Relaxed structures: amorphous Sn64In17Si10W9 oxide

A learned potential made each cell by melting and quenching, and DFT then relaxed it at 0 K.

A cell of the glass, with its volume free (In6O66Si3Sn21W3), relaxed in r2SCAN+rVV10:
99
Lattice="10.7289 0 0 0 10.7289 0 0 0 10.7289" pbc="T T T"
O 1.37 10.28 0.038
O 6.478 10.194 0.128
Sn 6.353 4.113 0.227
O 4.056 10.711 0.182
O 10.085 8.888 0.317
O 9.709 6.173 0.424
O 10.387 3.301 0.582
Sn 4.898 8.903 0.628
W 1.116 8.447 0.653
O 2.969 8.308 0.874
O 8.842 0.709 0.99
Sn 5.5 1.139 1.027
O 1.893 4.279 1.273
O 4.869 5.003 1.277
Sn 2.478 0.606 1.465
O 7.382 5.415 1.483
O 6.854 2.619 1.56
O 3.863 2.161 1.917
W 8.91 6.325 2.021
O 0.787 7.305 2.088
O 5.756 8.038 2.248
O 0.902 1.523 2.417
Sn 0.395 3.555 2.49
Sn 3.494 4.076 2.536
O 8.811 8.052 2.463
O 1.193 9.743 2.521
O 6.448 0.237 2.638
O 3.853 10.352 2.618
Sn 8.037 1.453 2.771
Sn 5.638 6.098 2.919
O 10.042 5.293 2.999
O 9.453 2.803 3.243
O 3.536 6.046 3.238
In 7.266 9.169 3.51
O 5.214 4.121 3.719
O 7.554 6.285 3.741
O 8.975 10.65 3.654
O 1.944 3.616 3.823
Sn 1.431 8.16 3.796
Sn 0.192 0.272 3.989
O 7.386 2.11 4.639
Sn 3.86 10.539 4.56
O 3.138 8.562 4.753
O 2.022 0.545 4.853
O 1.261 6.495 4.876
O 5.55 6.617 4.923
O 0.088 9.151 4.929
O 5.802 10.177 5.024
O 4.199 1.815 5.178
Sn 5.779 3.031 5.242
In 9.072 3.385 5.212
In 3.534 6.442 5.334
Si 7.201 6.531 5.453
O 7.5 8.284 5.475
O 10.528 1.667 5.567
In 2.098 2.575 5.664
O 7.435 4.703 5.695
O 9.323 6.655 5.748
O 0.046 4.367 5.861
Si 0.058 5.968 5.862
O 2.903 4.578 6.35
In 9.533 8.695 6.521
O 8.3 10.533 6.482
W 6.463 10.044 6.813
O 4.862 8.977 6.989
O 6.668 6.444 7.081
O 8.572 2.808 7.211
O 5.624 3.45 7.194
O 0.605 6.591 7.317
Sn 9.633 1.119 7.372
O 5.811 0.76 7.531
O 3.37 7.022 7.52
O 2.576 1.694 7.593
O 0.239 10.383 7.605
Sn 7.357 4.334 7.85
Sn 2.244 5.456 8.014
Si 3.913 8.435 8.182
O 7.014 9.078 8.295
In 4.273 2.478 8.481
O 2.831 9.522 8.545
O 8.531 5.781 8.598
O 9.367 8.317 8.593
Sn 1.644 0.358 8.861
Sn 6.824 7.105 8.932
O 0.07 1.989 9.01
O 8.607 0.523 9.098
O 0.586 4.843 9.052
O 3.102 4.16 9.247
Sn 10.208 6.587 9.188
O 6.053 5.238 9.309
O 4.854 7.962 9.481
O 7.881 3.433 9.757
O 1.229 7.338 9.911
O 5.359 2.472 10.197
Sn 1.396 3.451 10.207
Sn 8.341 9.573 10.218
O 2.367 1.737 10.318
Sn 9.165 2.05 10.327
O 7.477 7.781 10.653

A cell of the glass, with its volume free (In6O66Si3Sn21W3), relaxed in r2SCAN+rVV10:
99
Lattice="10.8633 0 0 0 10.8633 0 0 0 10.8633" pbc="T T T"
Sn 2.675 10.363 0.053
Sn 0.202 4.004 0.228
O 7.799 8.486 0.2
O 6.557 0.448 0.324
Sn 8.401 1.382 0.454
O 5.052 6.526 0.499
O 1.83 8.6 0.545
O 2.047 3.406 0.694
Sn 5.19 1.87 0.837
O 1.648 0.511 1.471
O 7.186 2.69 1.499
O 8.601 6.526 1.59
O 10.392 9.089 1.713
Si 0.913 8.127 1.778
Sn 8.023 4.643 1.905
O 0.616 6.545 1.867
O 10.093 4.174 2.073
O 4.318 0.691 2.213
O 9.374 0.888 2.161
O 4.46 3.27 2.163
W 4.989 6.777 2.28
In 8.272 8.502 2.33
O 3.215 7.096 2.392
O 5.978 8.22 2.414
O 6.063 5.303 2.668
Sn 0.204 10.752 2.705
In 2.613 2.131 2.776
O 1.423 8.72 3.274
O 7.379 10.141 3.305
Sn 0.46 5.349 3.448
Sn 5.808 3.328 3.638
O 1.936 4.024 3.603
O 7.782 3.914 3.79
O 3.788 9.35 3.795
In 5.399 10.584 3.763
O 0.956 1.307 3.869
In 8.301 1.001 3.978
O 9.272 7.887 4.006
O 6.336 1.557 4.254
O 4.538 6.772 4.329
W 2.911 7.884 4.328
O 1.741 6.466 4.607
O 10.073 10.388 4.583
O 3.57 2.113 4.896
O 10.2 5.491 5.093
O 9.432 2.194 5.161
O 5.103 4.162 5.227
Si 9.601 8.899 5.189
In 2.841 4.016 5.562
In 8.701 4.15 5.708
Sn 0.193 1.283 5.817
O 4.949 10.539 5.916
Sn 5.545 5.879 6.044
O 0.029 8.287 6.047
O 2.943 8.367 6.13
O 1.884 0.234 6.207
O 1.01 3.177 6.222
O 8.365 9.14 6.195
O 7.546 5.949 6.27
O 5.875 7.844 6.304
Sn 3.718 1.088 6.649
O 3.652 5.648 6.636
O 7.369 2.851 6.747
Sn 10.616 6.526 7.009
Sn 4.697 9.082 7.315
O 10.512 10.614 7.348
Sn 7.578 7.814 7.42
O 9.813 4.641 7.516
O 1.268 5.282 7.453
Sn 1.415 9.614 7.549
O 3.221 2.729 7.709
Si 0.347 3.72 7.672
O 10.371 2.223 7.753
O 5.444 1.342 7.987
O 5.842 4.549 8.008
O 3.344 10.289 8.127
Sn 2.765 6.431 8.241
W 6.473 2.756 8.257
O 1.241 7.74 8.269
O 9.307 7.362 8.374
O 6.481 9.423 8.365
O 4.333 7.54 8.593
Sn 10.377 0.794 9.111
O 6.898 6.825 9.131
O 1.061 3.533 9.179
O 7.694 2.358 9.476
O 1.236 10.669 9.455
O 3.479 5.134 9.592
Sn 3.02 3.123 9.695
Sn 5.572 5.404 9.828
O 5.196 3.267 10.117
O 8.94 10.778 10.073
O 10.279 5.574 10.204
Sn 8.586 6.621 10.339
Sn 6.283 9.507 10.334
O 3.593 1.314 10.475
O 10.129 2.255 10.678
O 7.396 4.952 10.8
O 4.424 9.419 10.86

A cell of the glass, with its volume free (In4O65Si4Sn21W3), relaxed in r2SCAN+rVV10:
97
Lattice="10.8776 0 0 0 10.8776 0 0 0 10.8776" pbc="T T T"
O 0.1 1.46 0.135
In 5.226 8.145 0.185
O 3.576 9.553 0.184
O 7.574 3.474 0.322
Sn 2.458 5.572 0.289
W 9.505 2.559 0.397
Sn 8.935 7.713 0.573
Si 7.452 5.088 0.716
O 1.61 7.285 0.674
O 4.269 6.169 0.797
Sn 5.629 2.788 0.947
Sn 1.875 1.961 0.987
O 8.329 1.303 1.129
O 7.009 7.714 1.137
O 8.815 5.784 1.176
O 0.895 9.794 1.621
O 3.773 2.627 1.805
O 9.962 3.326 1.847
Sn 2.591 8.729 1.787
O 6.888 10.361 1.846
O 6.369 4.832 1.987
O 4.647 8.372 2.28
O 9.429 8.56 2.286
O 2.005 4.955 2.434
O 6.335 2.179 2.705
Si 10.523 9.744 2.657
O 9.837 0.277 2.941
O 1.431 2.163 2.852
In 4.685 6.33 2.89
In 6.778 8.693 3.045
Sn 7.915 0.789 3.057
O 2.919 10.338 3.123
O 2.637 7.242 3.441
Sn 2.899 3.323 3.574
Si 1.65 5.971 3.704
O 4.595 4.448 3.878
Sn 6.538 3.74 3.953
O 0.156 6.483 4.071
O 0.197 9.146 4.087
O 6.248 7.036 4.16
O 5.215 0.301 4.367
O 8.113 2.335 4.364
O 7.642 10.158 4.397
W 3.571 10.798 4.693
Si 10.471 7.835 4.804
O 2.12 4.949 4.936
O 3.032 1.827 5.038
O 0.095 2.406 5.122
O 8.888 7.77 5.094
O 7.7 4.77 5.169
O 5.618 2.611 5.487
O 3.856 9.227 5.618
Sn 7.325 6.635 5.849
Sn 9.195 2.694 5.968
O 1.934 10.776 6.029
O 0.323 8.038 6.294
Sn 1.377 1.823 6.429
Sn 7.763 10.196 6.353
O 6.603 8.559 6.528
O 9.195 0.759 6.673
O 5.655 6.221 7.031
O 2.904 7.335 7.03
O 10.137 3.905 7.141
In 2.046 5.418 7.085
Sn 1.976 9.126 7.126
O 6.344 0.473 7.153
W 5.897 2.278 7.186
Sn 4.806 8.113 7.311
O 7.538 2.932 7.432
O 2.266 3.344 7.412
O 8.622 6.461 7.442
O 8.91 9.423 7.814
O 5.017 3.813 7.855
Sn 10.113 7.837 8.064
O 0.727 1.233 8.203
O 4.359 1.514 8.248
O 0.432 6.113 8.154
O 3.67 9.65 8.169
Sn 10.044 0.126 8.601
Sn 9.594 5.093 8.581
O 0.555 9.336 8.576
Sn 5.284 5.437 9.034
O 3.129 5.263 9.079
Sn 3.248 3.082 9.157
O 4.872 7.371 9.19
O 8.65 1.137 9.56
O 6.055 9.71 9.744
Sn 4.331 10.858 9.699
O 9.626 6.897 9.771
O 9.873 3.85 10.01
O 6.939 5.689 10.137
O 2.885 1.329 10.263
O 4.777 3.809 10.344
O 9.021 9.515 10.514
O 5.772 1.156 10.693
O 1.895 3.7 10.725
Sn 7.463 10.773 10.758

A cell of the glass, with its volume free (In6O66Si3Sn21W3), relaxed in r2SCAN+rVV10:
99
Lattice="10.754 0 0 0 10.754 0 0 0 10.754" pbc="T T T"
O 5.169 0.592 0.117
O 10.631 3.299 0.056
In 10.211 5.572 0.1
Sn 2.702 6.684 0.401
W 3.876 9.9 0.589
Sn 1.732 3.236 0.721
O 8.24 4.486 0.654
O 7.6 9.599 0.686
Sn 8.918 2.559 0.794
In 5.413 2.636 0.853
O 1.447 5.195 1.023
O 9.675 0.651 1.06
O 2.391 8.668 1.19
O 10.47 8.58 1.258
O 7.17 1.488 1.4
O 6.89 7.104 1.371
O 5.147 9.16 1.595
O 3.182 0.317 1.709
O 3.561 3.239 1.696
O 5.924 4.298 2.063
O 3.859 6.48 2.107
Si 1.055 8.697 2.162
O 1.294 2.004 2.301
O 9.542 6.028 2.307
Sn 7.604 5.438 2.396
Sn 7.411 10.559 2.548
O 9.491 2.738 2.715
O 1.214 7.293 2.929
Sn 10.498 0.847 2.958
O 5.043 1.619 3.225
Sn 3.047 1.786 3.241
Sn 4.28 4.849 3.156
O 0.99 9.948 3.202
In 5.057 8.073 3.505
O 9.054 10.397 3.544
O 6.219 6.399 3.703
Sn 10.497 6.603 4.037
O 3.433 9.058 3.989
O 2.857 3.693 4.116
O 6.402 9.77 4.108
O 7.439 1.923 4.221
O 7.915 4.729 4.328
Si 5.89 2.173 4.506
Sn 9.06 3.128 4.663
O 5.445 3.715 4.732
O 8.88 7.494 4.696
O 2.488 0.764 4.833
O 10.575 1.812 4.791
O 10.621 4.857 4.984
O 4.213 5.893 5.077
Sn 1.999 9.288 5.207
Sn 6.285 5.401 5.522
O 0.898 7.638 5.538
O 5.447 1.366 5.854
In 2.695 4.77 5.971
O 0.5 10.325 6.065
Sn 1.218 1.515 6.21
Sn 6.678 10.43 6.2
Si 8.551 7.508 6.276
O 8.277 0.835 6.513
O 7.148 6.79 6.577
O 5.237 9.144 6.578
O 1.27 3.401 6.718
O 8.98 3.515 6.651
O 8.31 9.039 6.777
Sn 10.515 4.763 7.09
O 9.771 6.817 7.155
O 2.58 8.681 7.257
O 2.852 1.088 7.431
O 6.335 4.424 7.385
O 1.52 5.747 7.421
Sn 9.661 10.474 7.381
O 3.868 3.953 7.596
In 4.695 1.984 7.805
Sn 0.931 7.595 7.822
O 4.507 6.577 7.911
O 0.177 1.233 8.033
O 6.082 0.535 8.201
Sn 4.364 8.654 8.269
In 7.92 3.651 8.5
O 0.032 9.202 8.58
W 4.877 5.021 8.751
O 9.615 4.803 8.898
Sn 1.859 0.784 9.131
O 8.729 10.375 9.223
O 6.26 8.892 9.376
O 3.497 10.21 9.442
O 5.583 3.343 9.569
O 6.42 6.09 9.621
O 7.989 2.08 9.797
O 1.085 6.949 9.845
Sn 6.975 0.244 9.967
O 2.661 2.382 9.963
O 8.832 7.416 10.111
O 3.766 5.199 10.152
O 4.009 7.984 10.238
W 7.105 7.578 10.416
Sn 10.09 9.797 10.544
O 1.115 10.662 10.666

A cell of the glass, with its volume free (In6O66Si3Sn21W3), relaxed in r2SCAN+rVV10:
99
Lattice="10.8973 0 0 0 10.8973 0 0 0 10.8973" pbc="T T T"
O 0.403 10.161 0.011
O 4.581 1.167 0.175
O 7.373 8.251 0.209
In 8.122 4.128 0.8
O 5.487 6.528 1.106
O 0.126 7.949 1.118
O 4.974 9.033 1.101
Si 6.241 7.981 1.267
O 2.434 10.869 1.346
O 10.526 3.917 1.52
Sn 10.828 5.983 1.55
W 4.398 5.056 1.579
O 8.757 6.041 1.836
Sn 4.342 0.091 1.9
O 9.118 9.72 1.896
W 10.855 10.059 1.877
O 10.857 0.941 2.003
O 5.412 3.766 2.134
O 2.664 4.993 2.131
O 6.327 0.474 2.357
O 8.018 2.952 2.453
O 6.982 7.914 2.757
O 4.121 1.831 3.141
In 9.942 2.536 3.14
Si 8.005 6.597 3.178
In 7.669 10.158 3.312
O 0.612 5.974 3.382
In 6.436 2.278 3.525
O 0.523 9.455 3.465
O 4.489 5.743 3.627
O 4.393 10.144 3.709
O 7.208 5.371 3.817
O 8.995 0.819 3.974
O 2.532 7.712 3.964
Sn 2.525 5.657 4.138
O 9.083 7.29 4.192
O 1.739 1.164 4.347
In 0.374 7.658 4.552
W 3.149 2.078 4.651
O 9.967 3.843 4.737
O 2.529 3.76 4.835
Sn 3.489 9.054 4.969
O 5.298 3.309 5.098
Sn 5.751 5.296 5.206
O 7.98 9.591 5.289
O 6.971 1.312 5.491
O 1.465 6.173 5.817
O 6.518 7.086 5.77
Sn 8.856 0.449 5.938
O 3.939 1.308 6.138
Sn 8.441 7.812 6.093
O 10.805 0.143 6.173
O 4.191 6.05 6.344
O 10.483 8.479 6.284
O 2.112 9.641 6.32
Sn 9.282 4.048 6.518
O 4.773 9.239 6.46
O 7.134 4.3 6.761
Sn 5.859 2.186 6.861
O 9.229 6.102 6.874
Si 0.522 9.749 6.86
O 9.322 2.105 7.017
Sn 5.464 7.587 7.507
Sn 2.42 6.154 7.556
O 7.519 8.052 7.84
In 3.699 10.642 7.769
O 8.639 10.581 7.95
O 5.507 0.699 8.241
O 4.934 3.459 8.193
O 10.24 4.218 8.335
O 3.497 7.677 8.274
O 2.117 4.446 8.433
O 0.668 9.75 8.446
O 7.309 2.402 8.501
O 0.779 6.967 8.451
O 2.811 1.465 8.735
Sn 6.652 4.502 8.866
O 5.597 6.142 8.868
Sn 9.815 6.155 8.86
Sn 9.139 1.381 8.953
O 5.601 8.987 9.157
O 0.199 1.539 9.44
Sn 3.316 3.274 9.387
Sn 7.803 9.221 9.421
O 9.587 8.074 9.549
O 2.975 9.988 9.635
O 8.196 5.365 9.844
Sn 6.203 1.459 10.025
Sn 0.738 8.365 9.969
Sn 3.994 8.383 10.186
O 7.779 0.221 10.296
Sn 0.111 3.451 10.315
Sn 1.874 0.663 10.389
O 9.141 2.717 10.494
O 0.08 5.505 10.507
O 6.398 3.436 10.627
O 4.014 4.583 10.784
O 1.957 2.772 10.872
O 2.406 7.522 10.87

A cell of the glass, with its volume free (In6O66Si3Sn21W3), relaxed in r2SCAN+rVV10:
99
Lattice="10.8356 0 0 0 10.8356 0 0 0 10.8356" pbc="T T T"
O 5.376 2.208 0.022
Si 4.286 3.403 0.06
W 9.386 0.449 0.232
Sn 0.277 6.248 0.331
O 7.847 1.297 0.459
Si 6.791 9.255 0.828
O 2.284 1.222 0.85
O 8.414 9.644 0.901
O 9.791 4.77 0.956
Sn 7.948 6.025 1.079
O 6.705 7.664 1.057
O 9.538 7.301 1.158
O 2.299 8.79 1.153
O 4.059 6.898 1.529
O 3.899 3.794 1.594
Sn 6.191 1.355 1.667
O 6.423 4.928 1.66
Sn 1.346 10.485 1.787
O 10.202 0.253 1.973
O 1.079 3.324 1.999
O 6.149 10.209 2
O 1.182 6.626 2.052
W 2.638 7.606 2.632
O 7.391 2.418 2.731
Sn 2.727 2.469 2.654
In 9.464 9.049 2.658
O 4.551 1.432 2.842
Sn 10.283 3.986 2.788
Sn 5.075 5.455 2.936
O 0.742 9.05 3.236
O 8.512 5.018 3.323
O 3.7 8.971 3.309
O 2.223 0.609 3.364
O 3.152 5.764 3.351
O 8.216 7.805 3.735
O 9.679 2.464 4
O 8.92 10.582 4.14
Sn 4.089 10.742 4.154
O 0.078 5.23 4.281
O 5.597 6.823 4.27
Sn 7.631 3.358 4.415
O 5.675 3.995 4.421
O 2.699 3.441 4.477
O 2.101 7.419 4.615
Sn 9.05 6.298 4.918
Sn 6.562 8.374 4.947
O 5.971 10.268 4.853
Sn 1.961 5.379 4.983
O 0.46 0.19 5.257
W 9.651 0.953 5.266
Sn 1.171 9.103 5.309
O 4.364 1.426 5.546
O 7.76 1.757 5.667
O 10.411 7.63 5.668
O 2.884 10.119 5.697
Sn 4.331 3.401 5.865
O 8.616 4.492 5.861
O 3.805 5.343 5.92
O 7.693 7.254 6.19
O 10.359 2.252 6.542
O 5.105 8.394 6.561
In 6.186 0.869 6.686
O 9.274 10.63 6.743
O 1.173 5.551 6.93
In 2.817 0.9 7.075
Sn 4.884 6.535 7.078
O 2.787 3.077 7.191
O 1.171 8.81 7.342
O 5.599 2.845 7.425
O 6.395 5.311 7.449
Sn 9.655 3.723 7.591
Sn 0.005 7.203 7.629
O 7.042 9.994 7.709
O 4.604 0.234 7.972
O 9.574 5.703 8.035
Si 8.642 9.921 8.011
In 7.726 6.787 8.34
O 9.108 8.382 8.264
O 3.461 6.086 8.38
Sn 2.182 4.559 8.493
O 8.182 2.932 8.632
Sn 5.236 9.345 8.638
O 1.645 0.562 8.726
O 0.501 3.503 8.885
Sn 6.533 3.944 8.922
O 5.748 7.395 8.929
O 9.102 10.761 9.312
In 1.585 9.344 9.411
O 3.518 8.687 9.494
O 0.482 7.486 9.575
O 2.993 3.097 9.909
O 7.638 5.454 9.984
Sn 1.315 1.975 10.08
O 4.978 4.641 10.078
In 3.982 6.755 10.298
O 6.201 9.824 10.293
O 1.978 5.484 10.384
O 10.312 1.995 10.788
O 0.349 10.209 10.811
